Relaxed structures: MoS2 on PbBi2Te4

In the stack, the two sheets are strained by up to about 3% to share a cell.

The stack (Bi14Mo13Pb7S26Te28), relaxed in r2SCAN+rVV10:
88
Lattice="11.5821 0 0 5.7911 10.0304 0 0 0 31.9468" pbc="T T F"
Te 2.482 0.478 6.964
Te 9.927 1.911 6.964
Te 5.791 3.343 6.963
Te 13.237 4.776 6.964
Te 9.099 6.209 6.964
Te 4.964 7.642 6.964
Te 12.41 9.076 6.964
Bi 4.964 0.955 8.662
Bi 12.409 2.387 8.662
Bi 8.273 3.821 8.662
Bi 4.136 5.254 8.662
Bi 11.582 6.687 8.66
Bi 7.445 8.12 8.663
Bi 14.892 9.553 8.663
Te 0 0 10.703
Te 7.445 1.432 10.704
Te 3.309 2.866 10.705
Te 10.754 4.299 10.704
Te 6.619 5.732 10.704
Te 14.064 7.163 10.703
Te 9.928 8.598 10.705
Pb 2.482 0.478 12.665
Pb 9.927 1.911 12.665
Pb 5.791 3.343 12.665
Pb 13.237 4.776 12.665
Pb 9.1 6.209 12.665
Pb 4.964 7.642 12.665
Pb 12.409 9.075 12.665
Te 4.964 0.952 14.622
Te 12.405 2.387 14.626
Te 8.276 3.82 14.627
Te 4.136 5.259 14.622
Te 11.582 6.687 14.63
Te 7.444 8.121 14.629
Te 14.893 9.553 14.629
Bi 11.581 0.001 16.669
Bi 7.446 1.431 16.662
Bi 3.308 2.866 16.653
Bi 10.754 4.298 16.671
Bi 6.618 5.733 16.663
Bi 14.065 7.164 16.668
Bi 9.927 8.598 16.668
Te 5.782 3.339 18.348
Te 2.489 0.493 18.361
Te 9.921 1.911 18.373
Te 13.25 4.77 18.363
Te 9.096 6.207 18.374
Te 4.968 7.633 18.37
Te 12.404 9.08 18.369
S 5.209 0.429 21.842
S 8.324 1.198 21.844
S 11.454 1.97 21.846
S 2.985 2.743 21.84
S 9.22 4.284 21.843
S 3.873 5.826 21.841
S 6.991 6.599 21.843
S 10.113 7.377 21.847
S 16.346 8.922 21.849
S 6.108 3.515 21.865
S 12.329 5.06 21.857
S 13.233 8.134 21.85
S 7.879 9.679 21.857
Mo 0.311 0.171 23.396
Mo 3.427 0.941 23.389
Mo 6.546 1.713 23.395
Mo 9.666 2.484 23.388
Mo 12.784 3.258 23.391
Mo 4.321 4.028 23.392
Mo 7.44 4.8 23.395
Mo 10.553 5.573 23.394
Mo 13.674 6.339 23.395
Mo 5.209 7.115 23.387
Mo 8.328 7.884 23.394
Mo 11.449 8.658 23.39
Mo 14.564 9.429 23.392
S 5.208 0.426 24.934
S 8.329 1.199 24.934
S 11.448 1.972 24.935
S 2.984 2.742 24.933
S 6.102 3.514 24.941
S 9.221 4.283 24.935
S 12.335 5.057 24.939
S 3.876 5.828 24.934
S 6.989 6.6 24.935
S 10.112 7.375 24.936
S 13.229 8.14 24.937
S 16.345 8.915 24.936
S 7.884 9.686 24.94
